Relaxed structures: P63/mmc Mo2GaC(0001) on Fm-3m TiN(100)

8 cells of Mo2GaC(0001) on 7 of TiN(100), with [11-20] along [011]; the film is strained by −0.7% and −1.8% in the plane and +1.7% along its normal. The learned potential PET-MAD placed the film on the substrate, for up to three pairs of terminations. DFT then relaxed up to 6 Å on each side of the interface, with the rest of the substrate held and the rest of the film rigid, and the same atoms of each slab alone.

The interface (16 C, 16 Ga, 32 Mo, 42 N and 42 Ti atoms), relaxed in r2SCAN+rVV10:
148
Lattice="2.9929 0 0 0 20.9503 0 0 0 38.4" pbc="T T F"
N 0.001 0 7.193
N 0.001 2.993 7.193
N 0.001 5.985 7.193
N 0.001 8.978 7.193
N 0.001 11.971 7.193
N 0.001 14.964 7.193
N 0.001 17.957 7.193
Ti 1.496 1.494 7.375
Ti 1.496 4.487 7.375
Ti 1.496 7.48 7.375
Ti 1.496 10.473 7.375
Ti 1.496 13.466 7.375
Ti 1.496 16.459 7.375
Ti 1.496 19.451 7.375
Ti 2.991 -0.002 9.377
N 1.496 1.495 9.356
Ti 2.991 2.991 9.377
N 1.496 4.488 9.356
Ti 2.991 5.984 9.377
N 1.496 7.481 9.356
Ti 2.991 8.977 9.377
N 1.496 10.473 9.356
Ti 2.991 11.97 9.377
N 1.496 13.466 9.356
Ti 2.991 14.962 9.377
N 1.496 16.459 9.356
Ti 2.991 17.955 9.377
N 1.496 19.452 9.356
N 2.992 -0.001 11.486
Ti 1.494 1.496 11.457
N 2.992 2.992 11.486
Ti 1.494 4.489 11.457
N 2.992 5.984 11.486
Ti 1.494 7.482 11.457
N 2.992 8.977 11.486
Ti 1.494 10.475 11.457
N 2.992 11.97 11.486
Ti 1.494 13.468 11.457
N 2.992 14.963 11.486
Ti 1.494 16.461 11.457
N 2.992 17.956 11.486
Ti 1.494 19.454 11.457
N 1.499 7.48 13.549
N 1.496 1.492 13.568
Ti 0.01 2.987 13.575
N 1.499 4.489 13.552
Ti 0 5.988 13.565
Ti 0.001 8.975 13.564
N 1.499 10.47 13.553
Ti 0.011 11.971 13.576
N 1.496 13.467 13.573
Ti 2.973 14.97 13.609
N 1.49 16.464 13.613
Ti 0.007 17.951 13.614
N 1.49 19.445 13.613
Ti 2.977 20.938 13.607
Ti 1.5 4.521 15.641
Ti 1.513 7.481 15.634
Ti 1.501 10.443 15.64
N 2.989 0.021 15.705
Ti 1.504 1.535 15.667
N 0.005 3.025 15.658
N 0.011 6 15.654
N 0.01 8.962 15.659
N 0.005 11.938 15.671
Ti 1.501 13.426 15.671
N 2.989 14.938 15.723
Ti 1.481 16.453 15.753
N 2.975 17.952 15.787
Ti 1.481 19.451 15.755
Ti 2.872 0.118 17.741
Ti 0.096 3.098 17.692
Ti 2.977 6.023 17.691
Ti 0.003 8.935 17.703
Ti 0.075 11.861 17.716
N 1.565 1.65 17.834
N 1.468 4.577 17.813
N 1.556 7.477 17.808
N 1.469 10.38 17.802
N 1.565 13.308 17.83
Ti 2.876 14.851 17.781
N 1.433 16.32 17.923
N 1.428 19.607 17.92
Ti 0.17 17.959 17.96
Mo 2.156 2.079 20.02
Mo 0.932 4.787 20.003
Mo 2.148 7.499 20
Mo 0.939 10.222 19.989
Mo 2.19 12.899 20.019
Mo 0.916 15.538 20.128
Mo 0.926 20.385 20.115
Mo 2.304 17.969 20.383
C 0.753 3.052 21.196
C 2.347 5.707 21.193
C 0.74 8.392 21.187
C 2.366 11.062 21.189
C 0.746 13.706 21.228
C 2.335 0.433 21.274
C 2.381 16.226 21.43
C 0.804 18.848 21.505
Mo 2.314 3.981 22.416
Mo 0.788 6.629 22.4
Mo 2.301 9.284 22.398
Mo 0.813 11.915 22.415
Mo 0.791 1.383 22.467
Mo 2.304 14.469 22.51
Mo 0.822 17.072 22.643
Mo 2.322 19.772 22.606
Ga 2.308 2.265 24.605
Ga 0.812 4.884 24.605
Ga 2.308 7.503 24.605
Ga 0.812 10.122 24.605
Ga 2.308 12.74 24.605
Ga 0.812 15.359 24.605
Ga 2.308 17.978 24.605
Ga 0.812 20.597 24.605
Mo 0.815 1.387 26.724
Mo 2.312 4.006 26.724
Mo 0.815 6.625 26.724
Mo 2.312 9.244 26.724
Mo 0.815 11.863 26.724
Mo 2.312 14.481 26.724
Mo 0.815 17.1 26.724
Mo 2.312 19.719 26.724
C 2.31 0.511 27.931
C 0.813 3.13 27.931
C 2.31 5.749 27.931
C 0.813 8.367 27.931
C 2.31 10.986 27.931
C 0.813 13.605 27.931
C 2.31 16.224 27.931
C 0.813 18.843 27.931
Mo 2.313 2.253 29.118
Mo 0.817 4.871 29.118
Mo 2.313 7.49 29.118
Mo 0.817 10.109 29.118
Mo 2.313 12.728 29.118
Mo 0.817 15.347 29.118
Mo 2.313 17.965 29.118
Mo 0.817 20.584 29.118
Ga 0.813 1.389 31.225
Ga 2.31 4.008 31.225
Ga 0.813 6.627 31.225
Ga 2.31 9.245 31.225
Ga 0.813 11.864 31.225
Ga 2.31 14.483 31.225
Ga 0.813 17.102 31.225
Ga 2.31 19.721 31.225

The strained slab of P63/mmc Mo2GaC(0001) alone (16 C, 16 Ga and 32 Mo atoms), relaxed in r2SCAN+rVV10:
64
Lattice="2.9929 0 0 0 20.9503 0 0 0 25.6" pbc="T T F"
Mo 2.327 2.229 7.289
Mo 0.83 4.848 7.289
Mo 2.327 7.466 7.289
Mo 0.83 10.085 7.289
Mo 2.327 12.704 7.289
Mo 0.83 15.323 7.289
Mo 2.327 17.942 7.289
Mo 0.83 20.561 7.289
C 2.327 0.495 8.416
C 0.83 3.113 8.416
C 2.327 5.732 8.416
C 0.83 8.351 8.416
C 2.327 10.97 8.416
C 0.83 13.589 8.416
C 2.327 16.207 8.416
C 0.83 18.826 8.416
Mo 0.83 1.374 9.634
Mo 2.327 3.993 9.634
Mo 0.83 6.612 9.634
Mo 2.327 9.23 9.634
Mo 0.83 11.849 9.634
Mo 2.327 14.468 9.634
Mo 0.83 17.087 9.634
Mo 2.327 19.706 9.634
Ga 2.325 2.244 11.736
Ga 0.829 4.862 11.736
Ga 2.325 7.481 11.736
Ga 0.829 10.1 11.736
Ga 2.325 12.719 11.736
Ga 0.829 15.338 11.736
Ga 2.325 17.956 11.736
Ga 0.829 20.575 11.736
Mo 0.832 1.366 13.855
Mo 2.329 3.985 13.855
Mo 0.832 6.603 13.855
Mo 2.329 9.222 13.855
Mo 0.832 11.841 13.855
Mo 2.329 14.46 13.855
Mo 0.832 17.079 13.855
Mo 2.329 19.697 13.855
C 2.327 0.489 15.063
C 0.83 3.108 15.063
C 2.327 5.727 15.063
C 0.83 8.346 15.063
C 2.327 10.965 15.063
C 0.83 13.584 15.063
C 2.327 16.202 15.063
C 0.83 18.821 15.063
Mo 2.331 2.231 16.25
Mo 0.834 4.85 16.25
Mo 2.331 7.469 16.25
Mo 0.834 10.088 16.25
Mo 2.331 12.706 16.25
Mo 0.834 15.325 16.25
Mo 2.331 17.944 16.25
Mo 0.834 20.563 16.25
Ga 0.83 1.368 18.357
Ga 2.327 3.986 18.357
Ga 0.83 6.605 18.357
Ga 2.327 9.224 18.357
Ga 0.83 11.843 18.357
Ga 2.327 14.462 18.357
Ga 0.83 17.08 18.357
Ga 2.327 19.699 18.357
